Relaxed structures: Fm-3m TiN(100) on I4/mmm TiAl3(001)

13 cells of TiN(100) on 8 of TiAl3(001), with [05-1] along [110]; the film is strained by +0.0% and +0.0% in the plane and +0.2% along its normal. The learned potential PET-MAD placed the film on the substrate, for up to three pairs of terminations. DFT then relaxed up to 6 Å on each side of the interface, with the rest of the substrate held and the rest of the film rigid, and the same atoms of each slab alone.

The interface (72 Al, 78 N and 102 Ti atoms), relaxed in r2SCAN+rVV10:
252
Lattice="7.6313 7.6313 0 -7.6313 7.6313 0 0 0 38.4" pbc="T T F"
Al 0 1.908 7.418
Al -1.91 3.818 7.418
Al 1.906 3.818 7.418
Al -3.816 5.724 7.418
Al 0 5.724 7.418
Al 3.816 5.724 7.418
Al -5.726 7.633 7.418
Al -1.91 7.633 7.418
Al 1.906 7.633 7.418
Al 5.721 7.633 7.418
Al -3.816 9.539 7.418
Al 0 9.539 7.418
Al 3.816 9.539 7.418
Al -1.91 11.449 7.418
Al 1.906 11.449 7.418
Al 0 13.355 7.418
Al -1.908 1.908 9.516
Al 1.907 1.908 9.516
Ti -3.815 3.814 9.457
Ti 0.001 3.814 9.457
Al -5.724 5.723 9.516
Al -1.908 5.723 9.516
Al 1.907 5.723 9.516
Al 5.723 5.723 9.516
Ti -7.63 7.63 9.457
Ti -3.815 7.63 9.457
Ti 0.001 7.63 9.457
Ti 3.817 7.63 9.457
Al -1.908 9.539 9.516
Al 1.907 9.539 9.516
Ti -3.815 11.446 9.457
Ti 0.001 11.446 9.457
Al 0 1.907 11.603
Al -1.909 3.816 11.603
Al 1.907 3.816 11.603
Al -3.816 5.723 11.603
Al 0 5.723 11.603
Al 3.815 5.723 11.603
Al -5.724 7.632 11.603
Al -1.909 7.632 11.603
Al 1.907 7.632 11.603
Al 5.723 7.632 11.603
Al -3.816 9.538 11.603
Al 0 9.538 11.603
Al 3.815 9.538 11.603
Al -1.909 11.447 11.603
Al 1.907 11.447 11.603
Al 0 13.354 11.603
Al -3.758 3.761 13.71
Al 0.034 3.789 13.697
Al 3.795 3.879 13.715
Ti -1.894 5.698 13.701
Ti 1.898 5.779 13.709
Al -3.831 7.583 13.685
Al -0.033 7.694 13.679
Ti -5.711 9.529 13.722
Ti -1.974 9.562 13.717
Ti 1.884 9.576 13.699
Al -0.074 11.466 13.73
Ti 1.922 13.293 13.73
Ti -1.835 1.868 13.772
Ti 5.704 5.776 13.781
Al -7.581 7.597 13.789
Al 3.813 7.688 13.76
Al 0 5.773 15.576
Al -3.897 9.531 15.607
Al 1.886 11.385 15.619
Al -1.733 3.674 15.835
Al 1.92 3.888 15.845
Al -3.728 5.555 15.826
Al -1.975 7.645 15.769
Al 1.805 7.887 15.796
Al 3.755 5.921 15.888
Al -5.601 7.455 15.886
Al 5.79 7.64 15.887
Al -0.201 9.634 15.859
Al -2.083 11.582 15.929
Al 0.176 1.807 16.022
Al 3.903 9.553 15.95
Al -0.014 13.304 15.963
Al -1.645 5.709 17.496
Al 1.606 5.99 17.508
Al -2.506 9.533 17.734
Al 1.853 9.986 17.836
Al -5.318 9.59 17.881
Al 2.012 12.72 17.861
Ti -0.211 7.877 18.137
Ti 0.171 3.918 18.2
Ti -3.675 7.136 18.212
Ti -6.916 7.4 18.225
Ti 3.267 7.833 18.196
Ti -3.123 3.76 18.267
Ti 3.538 4.531 18.291
Ti -0.583 11.103 18.262
Al 5.894 6.028 18.381
Al 5.837 8.869 18.38
N 0.222 4.499 20.246
Ti -1.562 5.753 20.207
Ti 1.473 6.275 20.236
N -0.309 7.57 20.201
N -2.77 3.988 20.311
N 3.226 5.072 20.335
N -3.333 6.993 20.269
N 2.664 8.057 20.289
N -0.855 10.563 20.324
N 0.801 1.629 20.399
N -6.272 6.455 20.355
Ti -2.114 8.786 20.356
Ti 0.901 9.354 20.397
Ti -0.955 2.78 20.503
Ti 2.021 3.332 20.489
Ti -4.524 5.206 20.452
Ti 4.374 6.901 20.515
Ti -5.081 8.177 20.502
N 5.54 8.697 20.477
Ti 3.727 9.846 20.451
N -3.853 9.894 20.45
N 2.014 11.075 20.478
Ti -2.611 11.626 20.495
Ti 0.308 12.339 20.479
N -1.523 13.446 20.491
Ti 7.227 7.554 20.576
Ti -0.337 7.516 22.334
Ti -2.705 4.037 22.433
Ti 0.221 4.622 22.396
N -1.517 5.783 22.391
N 1.408 6.347 22.404
Ti -3.249 6.958 22.412
Ti 2.574 8.091 22.431
N -2.08 8.704 22.446
Ti -0.902 10.47 22.446
Ti 0.828 1.673 22.543
N -0.944 2.859 22.515
N 1.998 3.427 22.507
N -4.444 5.207 22.488
Ti 3.167 5.167 22.459
Ti -6.208 6.378 22.526
N 4.333 6.938 22.533
N -5.03 8.127 22.521
N 0.833 9.284 22.461
Ti -3.844 9.882 22.521
N 3.756 9.887 22.503
Ti 2.012 11.063 22.519
N -2.685 11.642 22.527
N 0.248 12.235 22.527
N 7.284 7.543 22.581
Ti 5.498 8.718 22.553
Ti -1.523 13.403 22.559
N 0.827 1.673 24.641
Ti -0.936 2.861 24.599
Ti 1.997 3.437 24.593
N -2.691 4.023 24.598
N 0.239 4.611 24.58
Ti -4.439 5.193 24.588
N 3.173 5.186 24.608
Ti -1.508 5.786 24.598
N -6.209 6.367 24.631
Ti 1.403 6.363 24.599
Ti 4.336 6.943 24.61
N -3.267 6.951 24.586
N -0.341 7.53 24.561
Ti 7.283 7.545 24.629
Ti -5.03 8.126 24.599
N 2.581 8.118 24.596
Ti -2.091 8.696 24.59
N 5.516 8.715 24.641
Ti 0.825 9.282 24.588
N -3.856 9.882 24.633
Ti 3.756 9.884 24.605
N -0.923 10.465 24.604
N 2.004 11.06 24.633
Ti -2.688 11.633 24.611
Ti 0.253 12.23 24.614
N -1.517 13.404 24.646
Ti 0.83 1.667 26.727
N -0.929 2.841 26.697
N 2.006 3.428 26.697
Ti -2.692 4.016 26.727
Ti 0.243 4.603 26.727
N -4.451 5.189 26.697
Ti 3.178 5.19 26.727
N -1.516 5.776 26.697
Ti -6.214 6.364 26.727
N 1.419 6.363 26.697
Ti -3.279 6.951 26.727
N 4.354 6.95 26.697
Ti -0.344 7.538 26.727
N 7.289 7.537 26.697
N -5.038 8.124 26.697
Ti 2.591 8.125 26.727
N -2.103 8.711 26.697
Ti 5.526 8.712 26.727
N 0.832 9.298 26.697
Ti -3.866 9.886 26.727
N 3.767 9.885 26.697
Ti -0.931 10.473 26.727
Ti 2.004 11.06 26.727
N -2.69 11.646 26.697
N 0.245 12.233 26.697
Ti -1.518 13.408 26.727
N 0.832 1.666 28.827
Ti -0.931 2.84 28.807
Ti 2.004 3.427 28.807
N -2.69 4.014 28.827
N 0.245 4.602 28.827
Ti -4.453 5.188 28.807
N 3.18 5.189 28.827
Ti -1.518 5.775 28.807
N -6.212 6.363 28.827
Ti 1.417 6.362 28.807
N -3.277 6.95 28.827
Ti 4.352 6.949 28.807
N -0.342 7.537 28.827
Ti 7.288 7.536 28.807
Ti -5.04 8.123 28.807
N 2.593 8.124 28.827
Ti -2.105 8.71 28.807
N 5.528 8.711 28.827
Ti 0.83 9.297 28.807
N -3.864 9.885 28.827
Ti 3.766 9.884 28.807
N -0.929 10.472 28.827
N 2.006 11.059 28.827
Ti -2.692 11.645 28.807
Ti 0.243 12.232 28.807
N -1.516 13.407 28.827
Ti 0.833 1.665 30.808
Ti -2.689 4.014 30.808
Ti 0.246 4.601 30.808
Ti 3.181 5.188 30.808
Ti -6.212 6.362 30.808
Ti -3.276 6.949 30.808
Ti -0.341 7.536 30.808
Ti 2.594 8.123 30.808
Ti 5.529 8.71 30.808
Ti -3.863 9.884 30.808
Ti -0.928 10.471 30.808
Ti 2.007 11.058 30.808
Ti -1.515 13.406 30.808
N -0.927 2.842 30.99
N 2.008 3.429 30.99
N -4.449 5.19 30.99
N -1.514 5.777 30.99
N 1.421 6.364 30.99
N 4.356 6.951 30.99
N 7.291 7.538 30.99
N -5.036 8.125 30.99
N -2.101 8.712 30.99
N 0.834 9.299 30.99
N 3.769 9.886 30.99
N -2.688 11.647 30.99
N 0.247 12.234 30.99

The strained slab of Fm-3m TiN(100) alone (78 N and 78 Ti atoms), relaxed in r2SCAN+rVV10:
156
Lattice="7.6313 7.6313 0 -7.6313 7.6313 0 0 0 24" pbc="T T F"
N 0.828 1.686 6.684
N -2.695 4.034 6.684
N 0.241 4.621 6.684
N 3.176 5.208 6.683
N -6.217 6.382 6.684
N -3.282 6.969 6.684
N -0.346 7.556 6.684
N 2.589 8.143 6.684
N 5.524 8.73 6.684
N -3.869 9.904 6.684
N -0.934 10.491 6.684
N 2.002 11.078 6.684
N -1.521 13.426 6.684
Ti -0.933 2.86 6.854
Ti 2.002 3.447 6.854
Ti -4.456 5.207 6.854
Ti -1.521 5.794 6.854
Ti 1.414 6.381 6.854
Ti 4.349 6.968 6.854
Ti 7.285 7.556 6.854
Ti -5.043 8.143 6.854
Ti -2.107 8.73 6.854
Ti 0.828 9.317 6.854
Ti 3.763 9.904 6.854
Ti -2.695 11.665 6.854
Ti 0.24 12.252 6.854
N -0.933 2.86 8.828
N 2.002 3.447 8.828
N -4.456 5.208 8.828
N -1.521 5.795 8.828
N 1.415 6.382 8.828
N 4.35 6.969 8.828
N 7.285 7.556 8.828
N -5.043 8.143 8.829
N -2.108 8.73 8.828
N 0.828 9.317 8.828
N 3.763 9.904 8.828
N -2.695 11.665 8.828
N 0.241 12.252 8.828
Ti 0.828 1.686 8.859
Ti -2.694 4.034 8.859
Ti 0.24 4.621 8.859
Ti 3.176 5.208 8.859
Ti -6.217 6.382 8.859
Ti -3.282 6.969 8.859
Ti -0.347 7.556 8.859
Ti 2.589 8.143 8.859
Ti 5.524 8.73 8.859
Ti -3.869 9.904 8.859
Ti -0.933 10.491 8.859
Ti 2.002 11.078 8.859
Ti -1.521 13.426 8.859
Ti -0.933 2.86 10.922
Ti 2.002 3.447 10.922
Ti -4.456 5.208 10.922
Ti -1.521 5.795 10.922
Ti 1.415 6.382 10.922
Ti 4.349 6.969 10.922
Ti 7.285 7.556 10.922
Ti -5.043 8.143 10.922
Ti -2.108 8.73 10.922
Ti 0.828 9.317 10.922
Ti 3.763 9.905 10.922
Ti -2.694 11.666 10.922
Ti 0.241 12.252 10.922
N 0.828 1.686 10.976
N -2.694 4.034 10.976
N 0.241 4.621 10.976
N 3.176 5.208 10.976
N -6.217 6.382 10.976
N -3.281 6.969 10.976
N -0.346 7.556 10.976
N 2.589 8.143 10.976
N 5.524 8.73 10.976
N -3.868 9.904 10.976
N -0.933 10.491 10.976
N 2.002 11.078 10.976
N -1.52 13.426 10.976
N -0.932 2.86 13.044
N 2.003 3.447 13.044
N -4.454 5.208 13.044
N -1.519 5.795 13.044
N 1.416 6.382 13.044
N 4.351 6.969 13.044
N 7.286 7.556 13.044
N -5.041 8.143 13.044
N -2.106 8.73 13.044
N 0.829 9.317 13.044
N 3.764 9.904 13.044
N -2.693 11.665 13.044
N 0.242 12.252 13.044
Ti 0.827 1.686 13.074
Ti -2.695 4.034 13.074
Ti 0.24 4.622 13.074
Ti 3.175 5.208 13.074
Ti -6.218 6.383 13.074
Ti -3.283 6.97 13.074
Ti -0.347 7.557 13.074
Ti 2.588 8.144 13.074
Ti 5.523 8.731 13.074
Ti -3.869 9.905 13.074
Ti -0.934 10.492 13.074
Ti 2.001 11.079 13.074
Ti -1.521 13.427 13.074
N 0.829 1.685 15.174
Ti -0.934 2.859 15.154
Ti 2.001 3.446 15.154
N -2.693 4.033 15.174
N 0.242 4.62 15.174
Ti -4.456 5.207 15.154
N 3.177 5.207 15.174
Ti -1.521 5.794 15.154
N -6.215 6.381 15.174
Ti 1.414 6.381 15.154
N -3.28 6.969 15.174
Ti 4.349 6.968 15.154
N -0.345 7.556 15.174
Ti 7.284 7.555 15.154
Ti -5.043 8.142 15.154
N 2.59 8.143 15.174
Ti -2.108 8.729 15.154
N 5.525 8.729 15.174
Ti 0.827 9.316 15.154
N -3.867 9.904 15.174
Ti 3.762 9.903 15.154
N -0.932 10.491 15.174
N 2.003 11.078 15.174
Ti -2.695 11.664 15.154
Ti 0.24 12.251 15.154
N -1.519 13.426 15.174
Ti 0.83 1.684 17.155
Ti -2.693 4.032 17.155
Ti 0.242 4.62 17.155
Ti 3.178 5.207 17.155
Ti -6.215 6.38 17.155
Ti -3.28 6.968 17.155
Ti -0.344 7.555 17.155
Ti 2.591 8.142 17.155
Ti 5.526 8.729 17.155
Ti -3.867 9.903 17.155
Ti -0.932 10.49 17.155
Ti 2.004 11.077 17.155
Ti -1.519 13.425 17.155
N -0.93 2.861 17.337
N 2.005 3.448 17.337
N -4.452 5.209 17.337
N -1.517 5.796 17.337
N 1.418 6.383 17.337
N 4.353 6.97 17.337
N 7.288 7.557 17.337
N -5.039 8.144 17.337
N -2.104 8.731 17.337
N 0.831 9.318 17.337
N 3.766 9.905 17.337
N -2.691 11.666 17.337
N 0.244 12.253 17.337

The interface (72 Al, 78 N and 102 Ti atoms), relaxed in r2SCAN+rVV10:
252
Lattice="7.6313 7.6313 0 -7.6313 7.6313 0 0 0 38.4" pbc="T T F"
Al -0.002 3.811 7.281
Al -3.818 7.627 7.281
Al -0.002 7.627 7.281
Al 3.814 7.627 7.281
Al -3.818 11.442 7.281
Al -0.002 11.442 7.281
Al 3.814 11.442 7.281
Al -0.002 15.258 7.281
Ti -1.91 5.718 7.386
Ti 1.906 5.718 7.386
Ti -5.726 9.534 7.386
Ti -1.91 9.534 7.386
Ti 1.906 9.534 7.386
Ti 5.721 9.534 7.386
Ti -1.91 13.349 7.386
Ti 1.906 13.349 7.386
Al -0.001 1.909 9.431
Al -1.911 3.814 9.431
Al 1.904 3.814 9.431
Al -3.817 5.724 9.431
Al -0.001 5.724 9.431
Al 3.814 5.724 9.431
Al -5.727 7.63 9.431
Al -1.911 7.63 9.431
Al 1.904 7.63 9.431
Al 5.72 7.63 9.431
Al -3.817 9.54 9.431
Al -0.001 9.54 9.431
Al 3.814 9.54 9.431
Al -1.911 11.445 9.431
Al 1.904 11.445 9.431
Al -0.001 13.356 9.431
Ti 0 0 11.633
Al -1.909 1.908 11.569
Al 1.907 1.908 11.569
Ti -3.816 3.815 11.633
Ti 0 3.816 11.633
Ti 3.815 3.816 11.633
Al -5.725 5.723 11.569
Al -1.909 5.723 11.569
Al 1.907 5.723 11.569
Al 5.722 5.723 11.569
Ti -3.816 7.631 11.633
Ti 0 7.631 11.633
Ti 3.815 7.631 11.633
Al -1.909 9.539 11.569
Al 1.907 9.539 11.569
Ti 0 11.447 11.633
Al 1.904 3.791 13.721
Al -0.002 5.705 13.75
Al 3.79 5.725 13.721
Al -5.707 7.63 13.75
Al -3.792 9.536 13.721
Al -0.001 9.556 13.75
Al -1.907 11.471 13.721
Al -0.005 1.88 13.752
Al -1.916 3.799 13.76
Al -3.801 5.716 13.759
Al -1.882 7.626 13.752
Al 1.879 7.635 13.752
Al 5.704 7.631 13.75
Al 3.799 9.545 13.76
Al 1.913 11.462 13.759
Al 0.003 13.382 13.752
Al -0.001 3.759 15.804
Al 3.814 3.815 15.752
Ti 1.893 5.686 15.828
Ti 5.686 5.735 15.828
Al -3.762 7.631 15.804
Al 3.758 7.629 15.805
Ti -5.688 9.525 15.826
Ti -1.897 9.575 15.826
Al -0.002 11.501 15.805
Al -0.002 7.63 15.873
Al 7.629 7.631 15.873
Al 3.813 11.446 15.866
Ti -1.871 5.716 15.955
Ti -5.72 5.762 15.955
Ti 1.867 9.543 15.957
Ti 5.715 9.499 15.957
Al 1.91 3.672 17.841
Al 0.132 5.628 17.801
Al 3.673 5.716 17.84
Al 5.627 7.494 17.801
Al -5.632 7.766 17.802
Al -3.677 9.542 17.839
Al -0.138 9.63 17.802
Al -1.915 11.585 17.839
Al -1.896 3.835 17.919
Al -3.839 5.737 17.916
Al 3.833 9.523 17.919
Al 1.89 11.427 17.916
Al -0.09 1.716 18.297
Al -1.722 7.542 18.297
Al 1.715 7.714 18.298
Al 0.083 13.542 18.299
N -0.303 1.491 20.368
Ti 3.808 3.809 20.416
N -1.505 7.33 20.367
N 1.489 7.919 20.368
N 0.286 13.759 20.368
Ti 0.882 3.293 20.527
N -0.896 4.428 20.529
N 2.047 5.012 20.532
N 5.01 5.57 20.531
Ti 0.283 6.153 20.544
N -4.444 6.737 20.529
Ti 3.291 6.734 20.529
Ti 6.15 7.334 20.545
Ti -6.168 7.916 20.544
Ti -3.308 8.515 20.526
N 4.426 8.511 20.53
Ti -0.299 9.097 20.545
N -5.027 9.68 20.532
N -2.063 10.238 20.532
N 0.879 10.821 20.531
Ti -0.899 11.957 20.528
Ti -2.099 2.669 20.55
Ti -2.684 5.535 20.551
Ti 2.668 9.715 20.551
N 3.807 11.44 20.608
Ti 2.082 12.58 20.551
Ti -0.293 1.463 22.577
N -2.056 2.645 22.594
N 0.878 3.232 22.588
N 3.807 3.809 22.58
Ti -0.879 4.411 22.614
Ti 2.056 4.991 22.597
N -2.66 5.577 22.594
Ti 4.989 5.56 22.597
N 0.287 6.159 22.594
N 3.23 6.738 22.589
Ti -4.426 6.755 22.613
Ti -1.479 7.34 22.576
N 6.158 7.328 22.594
N -6.175 7.921 22.594
Ti 1.461 7.909 22.577
N -3.247 8.511 22.588
Ti 4.409 8.495 22.614
N -0.305 9.09 22.594
Ti -5.006 9.689 22.597
N 2.643 9.672 22.594
Ti -2.073 10.258 22.596
Ti 0.861 10.838 22.614
Ti 3.807 11.44 22.641
N -0.895 12.017 22.588
N 2.039 12.604 22.595
Ti 0.276 13.786 22.577
N -0.301 1.462 24.717
Ti -2.064 2.632 24.709
Ti 0.872 3.225 24.699
Ti 3.807 3.808 24.722
N -0.889 4.397 24.733
N 2.05 4.984 24.731
Ti -2.648 5.569 24.708
N 4.983 5.566 24.731
Ti 0.286 6.158 24.69
N -4.413 6.743 24.733
Ti 3.224 6.743 24.698
N -1.477 7.331 24.717
Ti 6.157 7.33 24.69
Ti -6.174 7.918 24.691
N 1.46 7.917 24.718
Ti -3.241 8.504 24.698
N 4.395 8.505 24.733
Ti -0.303 9.09 24.691
N -5 9.683 24.731
Ti 2.631 9.68 24.709
N -2.067 10.264 24.731
N 0.872 10.851 24.733
N 3.807 11.44 24.747
Ti -0.889 12.023 24.698
Ti 2.047 12.616 24.708
N 0.285 13.787 24.718
Ti -0.303 1.461 26.837
N -2.061 2.635 26.807
N 0.874 3.222 26.807
N 3.809 3.809 26.807
Ti -0.889 4.396 26.837
Ti 2.046 4.983 26.837
N -2.648 5.57 26.807
Ti 4.981 5.57 26.837
N 0.287 6.157 26.807
Ti -4.412 6.744 26.837
N 3.222 6.744 26.807
Ti -1.477 7.332 26.837
N 6.157 7.331 26.807
N -6.17 7.918 26.807
Ti 1.459 7.918 26.837
N -3.235 8.505 26.807
Ti 4.394 8.505 26.837
N -0.3 9.092 26.807
Ti -4.999 9.68 26.837
N 2.635 9.679 26.807
Ti -2.064 10.267 26.837
Ti 0.872 10.854 26.837
Ti 3.807 11.441 26.837
N -0.887 12.027 26.807
N 2.048 12.614 26.807
Ti 0.285 13.789 26.837
N -0.3 1.46 28.937
Ti -2.063 2.634 28.917
Ti 0.872 3.221 28.917
Ti 3.807 3.808 28.917
N -0.887 4.395 28.937
N 2.048 4.982 28.937
Ti -2.65 5.569 28.917
N 4.983 5.569 28.937
Ti 0.285 6.156 28.917
N -4.409 6.743 28.937
Ti 3.22 6.743 28.917
N -1.474 7.33 28.937
Ti 6.155 7.33 28.917
Ti -6.172 7.917 28.917
N 1.461 7.917 28.937
Ti -3.237 8.504 28.917
N 4.396 8.504 28.937
Ti -0.302 9.091 28.917
N -4.996 9.678 28.937
Ti 2.633 9.678 28.917
N -2.061 10.265 28.937
N 0.874 10.852 28.937
N 3.809 11.44 28.937
Ti -0.889 12.026 28.917
Ti 2.046 12.613 28.917
N 0.287 13.788 28.937
Ti -0.3 1.459 30.918
Ti -0.887 4.394 30.918
Ti 2.049 4.981 30.918
Ti 4.984 5.568 30.918
Ti -4.409 6.742 30.918
Ti -1.474 7.33 30.918
Ti 1.461 7.917 30.918
Ti 4.396 8.504 30.918
Ti -4.996 9.678 30.918
Ti -2.061 10.265 30.918
Ti 0.874 10.852 30.918
Ti 3.81 11.439 30.918
Ti 0.287 13.787 30.918
N -2.059 2.636 31.1
N 0.876 3.223 31.1
N 3.811 3.81 31.1
N -2.646 5.571 31.1
N 0.289 6.158 31.1
N 3.224 6.745 31.1
N 6.159 7.332 31.1
N -6.168 7.919 31.1
N -3.233 8.506 31.1
N -0.298 9.093 31.1
N 2.637 9.68 31.1
N -0.885 12.028 31.1
N 2.05 12.615 31.1
